Relaxed structures from a DFT study of an O vacancy near the interface of monoclinic HfO2(001) on amorphous SiO2

They can include metastable forms and reference structures, such as a clean host or a free molecule. Learned potentials proposed many of the starting structures, and made any amorphous part.

A reaction's end (H2Hf50O177Si39, charge +2), relaxed in r2SCAN:
268
Lattice="11.4649 0 0 0.1224 11.5557 0 0 0 26.6217" pbc="T T T"
O 0.548 4.063 0.012
O 10.479 1.824 0.063
O 2.887 8.628 0.059
O 7.941 8.85 0.11
O 3.443 11.3 0.077
O 1.192 6.709 0.196
O 6.086 4.145 0.275
O 2.764 2.272 0.484
O 0.588 9.28 0.477
O 7.447 0.256 0.576
O 9.655 5.253 0.55
Hf 5.676 11.395 0.616
O 5.479 6.995 0.716
Hf 3.566 6.763 0.875
Hf 9.992 9.004 0.942
Hf 0.764 2.217 1.18
Hf 7.711 4.494 1.185
Hf 4.675 3.171 1.344
Hf 9.11 0.788 1.359
Hf 0.12 5.565 1.548
Hf 2.388 10.077 1.514
O 3.573 4.897 1.731
Hf 6.811 8 1.653
O 1.171 0.298 1.761
O 8.274 2.691 1.781
O 5.815 9.73 1.863
O 10.619 7.343 1.991
O 5.439 1.439 2.342
O 7.725 6.157 2.432
O 10.1 10.686 2.373
O 0.88 3.756 2.514
O 3.259 8.334 2.54
O 10.788 1.733 2.719
O 8.594 8.662 2.723
O 6.266 4.02 2.797
O 1.621 6.254 2.834
O 3.804 10.946 2.789
O 8.105 0.549 3.25
O 3.489 2.831 3.2
O 10.305 5.106 3.226
O 1.203 9.714 3.238
O 5.859 7.573 3.471
Hf 7.101 2.28 3.637
Hf 0.304 11.534 3.617
Hf 2.582 4.606 3.659
Hf 9.472 6.953 3.677
Hf 4.8 9.338 3.719
Hf 3.932 1.042 3.996
Hf 10.819 3.341 4.112
Hf 6.289 5.681 4.124
Hf 1.737 7.922 4.086
Hf 8.634 10.304 4.065
O 1.895 0.756 4.419
O 6.618 10.032 4.445
O 8.813 3.005 4.501
O 4.286 5.376 4.456
O 11.188 7.556 4.561
O 5.82 1.305 5.025
O 10.503 10.551 5.035
O 1.262 3.621 5.084
O 8.177 5.921 5.089
O 3.598 8.239 5.134
O 11.11 1.471 5.347
O 6.552 3.769 5.377
O 2.018 6.059 5.409
O 8.914 8.38 5.395
O 4.332 10.714 5.351
O 3.546 2.045 5.882
O 10.445 4.375 5.931
O 1.315 8.988 5.895
O 8.235 11.323 5.914
O 5.917 6.579 6.029
Hf 1.554 1.723 6.266
Hf 8.437 4.047 6.305
Hf 3.892 6.33 6.323
Hf 10.819 8.601 6.319
Hf 6.237 10.965 6.268
Hf 9.855 0.442 6.675
Hf 5.264 2.732 6.683
Hf 0.72 5.026 6.735
Hf 7.651 7.335 6.75
Hf 3.051 9.658 6.705
O 4.303 4.51 7.137
O 6.648 9.113 7.07
O 2.097 11.457 7.092
O 8.95 2.272 7.19
O 11.244 6.812 7.208
O 10.811 10.292 7.641
O 6.159 1.049 7.679
O 1.585 3.333 7.713
O 8.502 5.644 7.74
O 3.938 7.947 7.724
O 0.032 1.266 7.999
O 6.939 3.614 7.999
O 2.383 5.889 8.016
O 4.722 10.521 7.954
O 9.319 8.163 8.096
O 8.752 0.117 8.501
O 4.181 2.396 8.522
O 1.927 9.278 8.471
O 11.062 4.645 8.606
O 6.58 7.022 8.661
Hf 7.833 1.902 8.921
Hf 3.225 4.164 8.945
Hf 5.601 8.793 8.888
Hf 1.036 11.1 8.902
Hf 10.173 6.439 9.028
Hf 9.352 9.9 9.246
Hf 4.65 0.601 9.295
Hf 2.442 7.511 9.321
Hf 0.061 2.836 9.399
Hf 6.98 5.183 9.375
O 7.377 9.489 9.63
O 2.658 0.182 9.751
O 4.971 4.924 9.833
O 0.455 7.116 9.841
O 9.523 2.414 10.024
O 11.197 10.011 10.22
O 6.553 0.857 10.293
O 1.909 3.126 10.324
O 8.829 5.354 10.335
O 4.322 7.733 10.328
O 5.116 10.203 10.547
O 0.361 0.917 10.629
O 7.183 3.348 10.593
O 2.681 5.606 10.64
O 9.656 7.735 11.031
O 2.046 8.893 11.006
O 4.244 1.682 11.063
O 8.943 10.907 11.069
O 11.134 3.929 11.25
Hf 7.06 10.428 11.429
Hf 2.274 1.166 11.579
Hf 9.091 3.752 11.569
Hf 4.593 5.933 11.59
O 6.606 6.133 11.565
Hf 0.122 8.326 11.554
Hf 3.717 9.402 11.81
Hf 6.006 2.181 11.867
Hf 1.44 4.552 12
Hf 10.65 11.407 12.038
Hf 8.214 7.094 12.389
O 7.133 8.765 12.39
O 3.265 11.169 12.428
O 4.978 3.974 12.499
O 1.219 6.995 12.699
O 2.491 2.93 12.837
O 10.942 9.673 12.82
O 6.109 0.132 12.851
O 3.854 7.687 12.93
O 7.746 2.634 12.989
O 9.418 5.287 13.014
O 0.772 0.553 13.115
O 3.135 5.385 13.232
O 9.293 0.619 13.428
Si 3.884 3.366 13.593
Si 2.571 6.881 13.609
O 4.734 1.896 13.719
O 10.063 3.025 13.744
O 0.499 4.769 13.738
Si 8.831 1.997 14.081
Si 10.442 4.586 14.144
O 1.766 9.759 14.241
Si 5.337 0.458 14.251
O 8.442 7.256 14.34
Si 1.124 11.277 14.482
O 4.467 10.947 14.919
O 3.779 3.721 15.124
O 2.394 7.37 15.132
O 11.206 11.093 15.296
O 2.066 0.476 15.447
O 6.422 0.695 15.38
O 8.388 2.173 15.634
Si 1.856 8.83 15.6
O 10.232 4.813 15.714
Si 8.573 7.799 15.848
O 9.29 9.258 15.756
Si 3.382 11.158 16.134
O 0.385 8.742 16.235
Si 10.68 9.888 16.254
Si 6.994 1.783 16.419
O 5.993 3.059 16.5
Si 4.537 3.799 16.546
O 7.115 7.877 16.521
O 2.861 9.676 16.56
H 0.075 2.109 16.716
H 10.845 2.368 16.726
O 4.671 5.383 16.757
O 9.423 6.89 16.898
Si 10.416 5.641 17.11
O 3.803 0.475 17.368
O 0.457 6.197 17.35
O 3.538 3.1 17.597
O 4.831 7.896 17.671
O 10.502 10.468 17.72
O 7.149 1.061 17.848
Si 6.36 8.44 17.828
O 6.593 10.035 17.779
Si 4.361 6.374 17.997
Si 3.247 1.69 18.331
O 10.105 4.721 18.426
O 2.818 6.335 18.4
O 1.682 1.482 18.658
Si 1.263 6.509 18.732
Si 7.107 11.241 18.735
O 5.279 5.774 19.179
Si 10.148 10.835 19.242
O 6.87 7.859 19.273
O 1.023 7.994 19.303
O 8.547 10.949 19.402
O 10.772 0.657 19.58
O 4.1 1.705 19.679
Si 0.611 1.542 19.896
Si 10.908 4.496 19.855
O 0.718 5.494 19.859
O 5.973 11.311 19.875
O 0.051 3.03 20.043
Si 6.366 6.543 20.089
O 10.727 9.691 20.221
O 7.611 5.574 20.387
Si 0.722 9.037 20.483
O 1.912 10.155 20.452
Si 4.91 0.763 20.707
O 9.95 4.791 21.123
O 1.364 1.037 21.253
O 5.962 1.694 21.488
O 5.581 6.84 21.491
Si 2.31 11.231 21.619
O 3.914 11.534 21.605
Si 8.453 5.017 21.653
O 5.283 4.188 21.898
O 0.68 8.432 21.995
O 7.802 3.604 22.176
Si 6.3 3.004 22.349
Si 5.085 5.679 22.512
O 8.381 6.155 22.829
O 3.58 5.804 23.028
O 1.786 10.571 23.03
Si 0.806 9.285 23.369
O 6.013 5.748 23.844
O 6.043 2.488 23.875
O 10.827 9.771 23.904
Si 7.382 6.539 24.061
O 10.137 0.661 24.287
O 1.671 4.755 24.3
O 7.09 8.101 24.299
O 11.28 2.948 24.373
Si 3.208 5.176 24.483
O 8.311 10.34 24.451
O 3.517 1.391 24.553
O 1.352 8.338 24.563
O 10.645 5.437 24.749
Si 9.839 10.714 24.75
Si 4.78 2.416 24.855
O 4.073 3.857 24.887
Si 0.327 4.341 25.021
Si 11.092 1.58 25.163
Si 7.285 9.386 25.272
O 8.081 5.965 25.427
O 3.472 6.215 25.642
O 1.115 1.027 25.662
O 5.954 10.188 25.675
Si 9.659 6.162 25.794
Si 2.75 1.062 25.945
O 10.115 7.675 25.999
Si 1.389 8.186 26.161
O 5.19 1.812 26.333
O 9.986 10.734 26.378

A reaction's end (H2Hf50O177Si39, charge +2), relaxed in r2SCAN:
268
Lattice="11.4649 0 0 0.1224 11.5557 0 0 0 26.6217" pbc="T T T"
O 0.54 4.072 0.032
O 10.503 1.828 0.084
O 2.903 8.639 0.075
O 7.956 8.836 0.089
O 3.463 11.318 0.078
O 1.206 6.723 0.206
O 6.172 4.157 0.298
O 2.802 2.294 0.503
O 9.659 5.291 0.51
O 0.61 9.306 0.505
O 7.465 0.254 0.615
O 5.496 7.008 0.722
Hf 5.694 11.397 0.666
Hf 3.586 6.779 0.911
Hf 10.018 9.01 0.951
Hf 0.799 2.232 1.191
Hf 7.787 4.487 1.224
Hf 9.145 0.778 1.377
Hf 4.746 3.187 1.366
Hf 2.434 10.097 1.526
Hf 0.156 5.576 1.556
Hf 6.855 7.985 1.649
O 3.642 4.905 1.745
O 1.213 0.309 1.76
O 8.334 2.684 1.806
O 5.889 9.723 1.884
O 10.66 7.349 1.988
O 5.505 1.453 2.366
O 7.78 6.165 2.448
O 10.162 10.69 2.397
O 0.944 3.771 2.524
O 3.323 8.353 2.554
O 10.842 1.749 2.724
O 8.644 8.671 2.703
O 6.331 4.023 2.825
O 1.693 6.27 2.82
O 3.893 10.969 2.759
O 3.57 2.852 3.217
O 10.348 5.109 3.213
O 8.168 0.554 3.273
O 1.283 9.737 3.264
O 5.919 7.575 3.479
Hf 0.248 0.002 3.622
Hf 7.184 2.292 3.666
Hf 2.659 4.623 3.665
Hf 9.53 6.968 3.678
Hf 4.876 9.348 3.72
Hf 4.021 1.056 3.999
Hf 10.893 3.354 4.119
Hf 6.357 5.69 4.147
Hf 1.815 7.932 4.099
Hf 8.708 10.3 4.068
O 1.979 0.79 4.392
O 8.893 3.033 4.509
O 4.361 5.385 4.474
O 11.265 7.567 4.546
O 6.697 10.027 4.452
O 5.909 1.314 5.038
O 10.591 10.543 5.042
O 1.344 3.635 5.086
O 8.257 5.93 5.102
O 3.692 8.242 5.149
O 11.187 1.466 5.323
O 8.983 8.393 5.347
O 4.415 10.723 5.337
O 6.647 3.788 5.408
O 2.104 6.08 5.409
O 3.643 2.059 5.89
O 10.537 4.403 5.931
O 1.415 8.981 5.913
O 8.329 11.311 5.917
O 5.997 6.607 6.042
Hf 1.643 1.74 6.236
Hf 8.531 4.062 6.329
Hf 3.974 6.36 6.35
Hf 10.899 8.648 6.289
Hf 6.33 10.972 6.266
Hf 9.951 0.421 6.682
Hf 5.362 2.748 6.698
Hf 0.817 5.06 6.739
Hf 7.738 7.362 6.739
Hf 3.166 9.649 6.713
O 2.197 11.449 7.026
O 9.025 2.245 7.144
O 4.427 4.541 7.141
O 6.771 9.144 7.104
O 11.376 6.873 7.205
O 10.939 10.292 7.646
O 6.281 1.058 7.675
O 1.704 3.365 7.695
O 8.607 5.68 7.75
O 4.066 7.962 7.763
O 0.162 1.3 7.929
O 4.837 10.536 7.929
O 2.496 5.921 8.04
O 9.401 8.22 7.988
O 7.077 3.628 8.055
O 8.88 0.084 8.521
O 4.325 2.436 8.528
O 2.079 9.307 8.516
O 11.155 4.69 8.571
O 6.71 7.069 8.677
Hf 1.175 11.127 8.829
Hf 7.984 1.863 8.903
Hf 5.721 8.845 8.929
Hf 3.38 4.216 8.953
Hf 10.297 6.548 8.97
Hf 4.796 0.612 9.264
Hf 0.256 2.891 9.303
Hf 9.442 9.817 9.317
Hf 7.098 5.255 9.391
Hf 2.565 7.552 9.415
O 2.795 0.257 9.652
O 7.458 9.587 9.739
O 9.71 2.433 9.881
O 5.135 4.924 9.85
O 0.589 7.049 9.896
O 11.371 10.057 10.178
O 6.677 0.871 10.306
O 2.078 3.181 10.286
O 8.988 5.508 10.374
O 4.475 7.771 10.39
O 0.546 0.968 10.543
O 5.194 10.257 10.536
O 7.414 3.36 10.677
O 2.883 5.629 10.665
O 9.729 7.953 10.673
O 4.393 1.654 11.031
O 11.327 3.992 11.15
O 2.144 8.767 11.142
O 9.092 10.997 11.149
Hf 9.352 3.849 11.363
Hf 2.418 1.232 11.476
O 6.737 6.164 11.505
Hf 4.729 5.947 11.639
Hf 7.134 10.543 11.589
Hf 0.158 8.076 11.69
Hf 6.16 2.277 11.826
Hf 10.933 11.262 11.758
Hf 3.868 9.456 11.88
Hf 1.591 4.613 12.038
Hf 8.378 7.108 12.342
O 4.942 3.893 12.416
O 7.579 8.852 12.398
O 3.008 11.136 12.367
H 9.55 1.735 12.622
O 1.482 6.807 12.675
O 11.069 9.625 12.741
O 2.507 2.912 12.833
O 7.508 0.711 12.91
H 10.225 1.954 12.896
O 10.413 6.766 13.004
O 4.027 7.7 13.003
O 5.529 10.63 13.094
O 0.546 0.641 13.197
O 9.326 4.52 13.199
O 3.33 5.363 13.37
O 4.61 1.6 13.498
Si 3.949 3.194 13.538
O 7.021 2.984 13.591
O 0.471 4.629 13.647
Si 2.765 6.87 13.668
Si 10.535 5.353 13.931
Si 4.931 0.144 14.19
Si 7.453 1.62 14.258
O 8.057 6.875 14.297
O 1.631 9.872 14.33
Si 0.819 11.309 14.538
O 3.912 3.396 15.097
O 2.363 7.453 15.121
O 6.222 0.726 15.169
O 4.092 11.045 15.249
O 10.797 11.007 15.15
O 10.393 5.313 15.534
O 8.996 9.034 15.463
Si 1.636 8.832 15.592
O 1.601 0.479 15.691
O 8.175 1.825 15.714
Si 8.199 7.621 15.716
O 0.092 8.64 16
Si 10.331 9.719 16.046
O 6.739 7.894 16.339
Si 2.928 11.173 16.373
Si 6.799 1.574 16.605
Si 4.445 3.652 16.584
O 4.598 5.242 16.701
O 2.445 9.661 16.744
O 5.866 2.856 16.773
O 8.955 6.822 16.926
Si 10.196 5.796 17.068
O 10.059 10.212 17.542
O 3.436 0.412 17.605
O 3.342 3.067 17.593
O 11.525 6.557 17.579
O 4.534 7.751 17.625
Si 6.064 8.293 17.743
O 6.955 0.752 17.928
Si 4.117 6.21 17.916
O 6.27 9.883 17.882
O 2.546 6.065 18.114
O 9.952 4.634 18.204
Si 3.009 1.739 18.453
O 1.44 1.637 18.759
Si 1.119 6.369 18.78
Si 6.895 10.979 18.885
O 6.658 7.638 19.113
Si 9.96 10.532 19.117
O 4.94 5.655 19.19
O 10.644 0.337 19.413
O 8.367 10.647 19.468
O 1.244 7.713 19.642
O 3.965 1.758 19.734
Si 10.662 4.35 19.673
O 0.62 5.129 19.685
Si 0.277 1.424 19.876
O 10.921 2.797 19.975
Si 6.124 6.393 20.007
O 10.665 9.357 19.973
O 5.78 11.229 20.01
O 7.353 5.402 20.282
Si 0.659 8.905 20.531
O 1.737 10.129 20.487
Si 4.734 0.774 20.762
O 9.777 4.877 20.916
O 1.03 0.979 21.256
O 5.452 6.798 21.433
O 5.825 1.677 21.523
Si 8.304 4.998 21.532
O 3.552 0.052 21.625
Si 2.085 11.242 21.634
O 5.227 4.175 21.969
O 7.751 3.568 22.122
O 0.508 8.441 22.075
Si 6.251 2.98 22.363
Si 5.031 5.686 22.537
O 8.268 6.183 22.659
O 3.538 5.807 23.077
O 1.632 10.596 23.067
Si 0.699 9.291 23.434
O 5.988 5.837 23.835
O 6.082 2.47 23.9
Si 7.387 6.6 23.972
O 10.723 9.74 23.985
O 7.123 8.167 24.236
O 10.158 0.668 24.307
O 1.721 4.655 24.349
O 11.236 2.971 24.392
Si 3.228 5.16 24.538
O 8.255 10.44 24.503
O 3.552 1.423 24.575
O 1.332 8.366 24.594
O 10.721 5.494 24.735
Si 9.793 10.756 24.8
Si 4.827 2.425 24.893
O 4.157 3.883 24.934
Si 0.337 4.343 25.038
Si 11.104 1.597 25.182
O 8.15 6.02 25.289
Si 7.27 9.408 25.28
O 1.143 1.075 25.665
O 3.465 6.217 25.681
O 5.933 10.177 25.721
Si 9.694 6.202 25.754
Si 2.778 1.09 25.962
O 10.158 7.707 26.004
Si 1.399 8.204 26.189
O 5.235 1.821 26.366
O 9.974 10.767 26.422

A reaction's end (H2Hf50O177Si39, charge +2), relaxed in r2SCAN:
268
Lattice="11.4649 0 0 0.1224 11.5557 0 0 0 26.6217" pbc="T T T"
O 0.526 4.074 0.025
O 10.453 1.843 0.087
O 2.852 8.635 0.079
O 7.906 8.844 0.116
O 3.406 11.307 0.082
O 1.155 6.72 0.205
O 6.067 4.149 0.283
O 2.736 2.277 0.494
O 9.618 5.263 0.548
O 0.55 9.291 0.493
O 7.407 0.253 0.601
Hf 5.638 11.391 0.63
O 5.439 6.987 0.735
Hf 3.525 6.763 0.895
Hf 9.958 9.002 0.958
Hf 0.739 2.216 1.198
Hf 7.688 4.486 1.201
Hf 9.08 0.78 1.375
Hf 4.65 3.174 1.353
Hf 2.353 10.08 1.53
Hf 0.088 5.565 1.559
O 3.538 4.891 1.74
Hf 6.776 7.995 1.661
O 1.138 0.297 1.778
O 8.242 2.682 1.793
O 5.779 9.721 1.871
O 10.588 7.342 2.007
O 5.405 1.435 2.35
O 7.693 6.149 2.448
O 10.071 10.678 2.399
O 0.846 3.754 2.528
O 3.223 8.328 2.555
O 10.757 1.726 2.735
O 8.561 8.654 2.726
O 6.23 4.013 2.8
O 1.591 6.248 2.844
O 3.776 10.94 2.794
O 3.455 2.823 3.21
O 10.269 5.094 3.23
O 8.076 0.539 3.267
O 1.172 9.706 3.258
O 5.829 7.564 3.485
Hf 7.065 2.269 3.643
Hf 0.264 11.525 3.635
Hf 2.547 4.595 3.674
Hf 9.434 6.941 3.687
Hf 4.761 9.323 3.728
Hf 3.899 1.033 4.002
Hf 10.787 3.33 4.125
Hf 6.252 5.669 4.134
Hf 1.7 7.911 4.103
Hf 8.601 10.289 4.076
O 1.863 0.738 4.428
O 6.584 10.018 4.446
O 8.781 3 4.503
O 4.251 5.37 4.46
O 11.156 7.525 4.583
O 5.785 1.286 5.026
O 1.227 3.602 5.097
O 8.145 5.898 5.11
O 3.563 8.218 5.147
O 10.474 10.518 5.059
O 11.072 1.437 5.358
O 6.515 3.748 5.365
O 1.983 6.04 5.425
O 8.873 8.358 5.385
O 4.295 10.688 5.361
O 3.51 2.024 5.885
O 10.411 4.363 5.949
O 1.283 8.962 5.921
O 8.203 11.286 5.928
O 5.882 6.555 6.043
Hf 1.519 1.69 6.272
Hf 8.4 4.019 6.306
Hf 3.856 6.319 6.338
Hf 10.777 8.586 6.328
Hf 6.204 10.933 6.27
Hf 9.826 0.388 6.703
Hf 5.231 2.715 6.675
Hf 3.019 9.63 6.727
Hf 0.688 5.01 6.756
Hf 7.618 7.319 6.758
O 4.261 4.486 7.128
O 6.608 9.085 7.076
O 2.074 11.43 7.109
O 8.901 2.216 7.161
O 11.245 6.814 7.257
O 6.126 1.022 7.666
O 1.554 3.309 7.721
O 3.901 7.921 7.74
O 10.797 10.245 7.675
O 8.482 5.618 7.775
O 11.471 1.238 7.998
O 6.913 3.596 7.966
O 2.346 5.864 8.046
O 4.694 10.491 7.961
O 9.283 8.153 8.052
O 8.729 0.048 8.532
O 4.157 2.368 8.515
O 1.903 9.249 8.521
O 11.027 4.63 8.62
O 6.561 7.002 8.669
Hf 7.779 1.828 8.869
Hf 3.223 4.149 8.949
Hf 5.561 8.767 8.903
Hf 0.993 11.067 8.927
Hf 10.139 6.449 9.035
Hf 4.6 0.566 9.29
Hf 9.35 9.806 9.326
Hf 0.082 2.82 9.37
Hf 6.988 5.161 9.364
Hf 2.368 7.48 9.374
O 7.341 9.465 9.661
O 2.63 0.121 9.779
O 4.988 4.911 9.801
O 9.516 2.359 9.939
O 0.409 7.016 9.95
O 6.5 0.807 10.268
O 1.906 3.112 10.31
O 4.262 7.716 10.332
O 11.173 10.044 10.261
O 8.838 5.33 10.426
O 7.177 3.284 10.513
O 0.363 0.93 10.63
O 5.066 10.142 10.569
O 2.714 5.562 10.654
O 9.544 7.881 10.81
O 4.206 1.658 11.038
O 1.924 8.778 11.113
O 8.899 10.967 11.162
O 11.115 3.877 11.251
Hf 9.084 3.608 11.431
Hf 7.016 10.43 11.43
O 6.627 6.17 11.523
Hf 2.284 1.129 11.604
Hf 4.622 5.915 11.566
Hf 11.458 8.094 11.737
Hf 5.965 2.152 11.836
Hf 3.628 9.346 11.82
Hf 1.436 4.516 11.981
Hf 10.687 11.416 11.985
O 5.01 3.969 12.428
Hf 8.207 7.136 12.386
O 3.298 11.134 12.44
O 7.257 8.829 12.491
O 1.338 6.828 12.746
O 6.084 0.135 12.849
O 2.521 2.922 12.811
O 10.894 9.634 12.794
O 7.633 2.628 12.944
O 3.916 7.632 12.947
O 10.207 6.354 12.959
O 0.829 0.435 13.089
O 9.727 1.308 13.218
O 3.244 5.294 13.274
Si 3.891 3.457 13.565
O 9.524 3.895 13.572
O 4.742 1.94 13.685
Si 2.675 6.795 13.658
O 0.577 4.564 13.753
Si 8.858 2.4 14.015
Si 10.58 5.127 14.026
O 1.789 9.666 14.227
Si 5.351 0.524 14.255
O 8.067 6.868 14.364
Si 1.09 11.165 14.464
O 4.474 11.052 14.97
O 3.839 3.707 15.127
O 2.472 7.313 15.171
O 11.112 10.948 15.183
O 6.505 0.773 15.319
O 9.351 8.898 15.416
O 1.961 0.384 15.482
O 8.464 2.316 15.58
O 10.384 5.16 15.611
Si 1.911 8.778 15.613
H 0.211 2.642 15.675
Si 8.387 7.615 15.77
H 11.221 2.246 16.11
Si 10.594 9.685 16.084
O 0.429 8.701 16.224
Si 3.353 11.176 16.155
Si 7.081 1.843 16.372
O 6.988 8.01 16.446
O 6.076 3.11 16.493
Si 4.616 3.838 16.528
O 2.903 9.659 16.552
O 4.757 5.426 16.721
O 9.126 6.8 16.982
Si 10.32 5.724 17.128
O 3.735 0.521 17.384
O 0.284 6.384 17.473
O 10.147 10.212 17.52
O 3.626 3.166 17.601
O 4.753 7.921 17.683
O 7.238 1.08 17.784
Si 6.28 8.493 17.809
O 6.523 10.089 17.789
Si 4.321 6.378 17.958
O 2.755 6.229 18.243
Si 3.232 1.778 18.318
O 10.057 4.646 18.327
O 1.65 1.672 18.59
Si 7.11 11.289 18.71
Si 1.25 6.402 18.77
Si 10.101 10.682 19.062
O 10.889 0.437 19.233
O 5.184 5.804 19.194
O 6.813 7.873 19.23
O 8.538 10.946 19.394
O 1.156 7.801 19.533
O 4.039 1.757 19.693
Si 0.533 1.475 19.761
Si 10.819 4.381 19.772
O 0.743 5.224 19.754
O 5.975 11.421 19.842
O 11.199 2.843 19.996
O 10.721 9.543 20.024
Si 6.304 6.571 20.067
O 7.545 5.592 20.35
Si 0.697 8.973 20.507
O 1.873 10.099 20.453
Si 4.863 0.805 20.696
O 9.898 4.821 21.03
O 1.269 0.984 21.134
O 5.887 1.721 21.525
O 5.546 6.875 21.484
Si 8.411 5.037 21.602
Si 2.254 11.222 21.574
O 3.856 11.541 21.555
O 5.248 4.221 21.903
O 0.551 8.484 22.047
O 7.766 3.626 22.142
Si 6.262 3.037 22.357
Si 5.057 5.716 22.511
O 8.358 6.174 22.783
O 3.556 5.835 23.043
O 1.733 10.612 23.012
Si 0.754 9.339 23.403
O 5.997 5.783 23.832
O 6.028 2.531 23.893
Si 7.376 6.563 24.029
O 10.792 9.824 23.969
O 10.077 0.703 24.324
O 1.657 4.759 24.307
O 7.088 8.125 24.278
O 11.253 2.968 24.387
Si 3.189 5.194 24.495
O 8.266 10.376 24.485
O 3.494 1.413 24.562
O 1.327 8.385 24.579
O 10.64 5.461 24.758
Si 9.787 10.758 24.795
Si 4.761 2.436 24.868
O 4.056 3.879 24.904
Si 0.312 4.358 25.035
Si 11.059 1.607 25.184
Si 7.251 9.392 25.282
O 8.073 5.982 25.389
O 1.083 1.04 25.668
O 3.437 6.235 25.655
O 5.913 10.18 25.69
Si 9.637 6.175 25.793
Si 2.722 1.073 25.95
O 10.092 7.688 26.011
Si 1.354 8.2 26.175
O 5.166 1.818 26.342
O 9.938 10.763 26.422
